Relaxed surfaces of NbGa3Ru4 (Im-3m)

Miller indices refer to the conventional cell with roughly a = 6.1 Å. A slab's termination, or an adsorbate's site, needn't be the most stable one. Unless it was free, the lattice is the bulk crystal's, which may come from another functional.

A (110) slab (9 Ga, 3 Nb and 12 Ru atoms), relaxed in r2SCAN with the first 8 atoms held:
24
Lattice="5.2622 0 0 -1.7541 4.9612 0 0 0 25.5214" pbc="T T F"
Ga 0 0 11.687
Ru 2.631 0 11.687
Ru -0.877 2.481 11.687
Nb 1.754 2.481 11.687
Ru 0.877 1.24 13.835
Ga 3.508 1.24 13.835
Ga 0 3.721 13.835
Ru 2.631 3.721 13.835
Ga 1.754 2.481 7.215
Nb 0 0 7.389
Ru 2.631 0 7.486
Ru -0.877 2.481 7.486
Ru 0.874 1.236 9.504
Ru 2.634 3.725 9.504
Ga 3.497 1.248 9.565
Ga 0.012 3.713 9.565
Ru 2.631 0 15.944
Ru -0.877 2.481 15.944
Ga 1.754 2.481 15.96
Nb 0 0 16.089
Ga 3.574 1.194 18.148
Ru 0.923 1.305 18.065
Ru 2.585 3.656 18.065
Ga -0.066 3.767 18.148

A (211) slab (15 Ga, 5 Nb and 20 Ru atoms), relaxed in r2SCAN with the first 16 atoms held:
40
Lattice="5.2622 0 0 0 8.5931 0 0 0 25.9428" pbc="T T F"
Nb 1.754 0 11.111
Ru 4.385 0 11.111
Ga 1.754 4.297 11.111
Ru 4.385 4.297 11.111
Ga 0 2.148 12.351
Ru 2.631 2.148 12.351
Ga 0 6.445 12.351
Ru 2.631 6.445 12.351
Ru 0.877 0 13.592
Ga 3.508 0 13.592
Ru 0.877 4.297 13.592
Nb 3.508 4.297 13.592
Ga 1.754 2.148 14.832
Ru 4.385 2.148 14.832
Ga 1.754 6.445 14.832
Ru 4.385 6.445 14.832
Ga 1.772 2.188 7.476
Ga 1.772 6.405 7.476
Ru 4.398 2.163 7.558
Ru 4.398 6.43 7.558
Nb 0.043 4.297 8.511
Ga 0.051 0 8.618
Ru 2.645 0 8.614
Ru 2.664 4.297 8.678
Ga 3.502 2.136 9.914
Ru 0.875 2.153 9.918
Ru 0.875 6.44 9.918
Ga 3.502 6.457 9.914
Ru 2.614 0 16.033
Ga 0.003 4.297 15.994
Nb 5.241 0 16.1
Ru 2.621 4.297 16.089
Ga 3.525 2.116 17.403
Ru 0.902 2.23 17.381
Ru 0.902 6.364 17.381
Ga 3.525 6.477 17.403
Ru 4.463 0 18.429
Ru 4.464 4.297 18.363
Ga 1.751 0 18.465
Nb 1.9 4.297 18.484

A (321) slab (21 Ga, 7 Nb and 28 Ru atoms), relaxed in r2SCAN with the first 20 atoms held:
56
Lattice="5.2622 0 0 -1.7541 13.1262 0 0 0 26.1476" pbc="T T F"
Ga 1.754 0.938 11.45
Ru 4.385 0.938 11.45
Ru 0.877 7.501 11.45
Nb 3.508 7.501 11.45
Ga 1.754 5.157 12.262
Ru 4.385 5.157 12.262
Ru 0.877 11.72 12.262
Ga 3.508 11.72 12.262
Nb 0 2.813 13.074
Ru 2.631 2.813 13.074
Ru -0.877 9.376 13.074
Ga 1.754 9.376 13.074
Ru 0.877 0.469 13.886
Ga 3.508 0.469 13.886
Ga 0 7.032 13.886
Ru 2.631 7.032 13.886
Ru 0.877 4.688 14.698
Ga 3.508 4.688 14.698
Nb 0 11.251 14.698
Ru 2.631 11.251 14.698
Ga 0.051 12.628 7.476
Ru 2.631 12.615 7.524
Ga 3.471 10.324 8.198
Nb 1.605 3.735 8.264
Ru 0.835 10.263 8.317
Ru 4.317 3.72 8.389
Ga -0.023 1.397 8.933
Ru 2.601 1.499 8.963
Ga 1.78 7.925 9.026
Ru -0.9 8.041 9.071
Ru 2.608 5.566 9.731
Ga -0.036 5.704 9.732
Nb 1.76 12.149 9.768
Ru -0.871 12.222 9.888
Ru 0.889 3.293 10.621
Ga 3.505 3.263 10.708
Ga -0.012 9.853 10.667
Ru 2.627 9.858 10.684
Ga 1.763 2.35 15.446
Ru 4.388 2.364 15.508
Ru 0.883 8.906 15.461
Ga 3.519 8.928 15.478
Ga 0.032 0.011 16.261
Ru 2.649 0.047 16.287
Ru 4.332 6.548 16.311
Nb 1.715 6.56 16.47
Ru 2.564 4.175 17.055
Ga 1.714 10.788 17.141
Ru -0.871 10.814 17.156
Ga -0.073 4.333 17.262
Ru 0.887 1.999 17.792
Ru 2.609 8.472 17.782
Ga -0.023 8.435 17.855
Nb 3.609 1.838 17.955
Ru 2.594 12.756 18.566
Ga -0.043 12.809 18.676

A (310) slab (18 Ga, 6 Nb and 24 Ru atoms), relaxed in r2SCAN with the first 16 atoms held:
48
Lattice="6.0762 0 0 -3.0381 9.6074 0 0 0 25.3481" pbc="T T F"
Ru 1.519 0 11.233
Ru 4.557 0 11.233
Ga 0 4.804 11.233
Ga 3.038 4.804 11.233
Ru 1.519 2.882 12.194
Ru 4.557 2.882 12.194
Ga 0 7.686 12.194
Nb 3.038 7.686 12.194
Ga 0 0.961 13.154
Ga 3.038 0.961 13.154
Ru -1.519 5.764 13.154
Ru 1.519 5.764 13.154
Nb 0 3.843 14.115
Ga 3.038 3.843 14.115
Ru -1.519 8.647 14.115
Ru 1.519 8.647 14.115
Ga 3.038 2.698 7.529
Ga 0 2.724 7.621
Ru -1.604 7.696 7.595
Ru 1.604 7.696 7.595
Ga 3.038 5.721 8.232
Nb 0 5.992 8.189
Ru 1.528 0.888 8.372
Ru 4.548 0.888 8.372
Ru 1.519 3.911 9.24
Ru 4.557 3.911 9.24
Ga 0 8.657 9.349
Ga 3.038 8.644 9.434
Nb 3.038 1.921 10.197
Ga 0 1.927 10.269
Ru -1.506 6.679 10.273
Ru 1.506 6.679 10.273
Ru 1.528 1.954 15.039
Ru 4.548 1.954 15.039
Ga 0 6.717 15.072
Ga 3.038 6.716 15.05
Ga 3.038 9.583 15.954
Nb 3.038 0.095 16.092
Ru 1.536 4.774 16.152
Ru 4.54 4.774 16.152
Ga 0 2.876 16.949
Ru -1.534 7.684 17
Ru 1.534 7.684 17
Ga 3.038 2.847 17.087
Ru 1.461 0.915 17.76
Ru 4.615 0.915 17.76
Nb 3.038 5.993 17.83
Ga 0 5.903 17.884
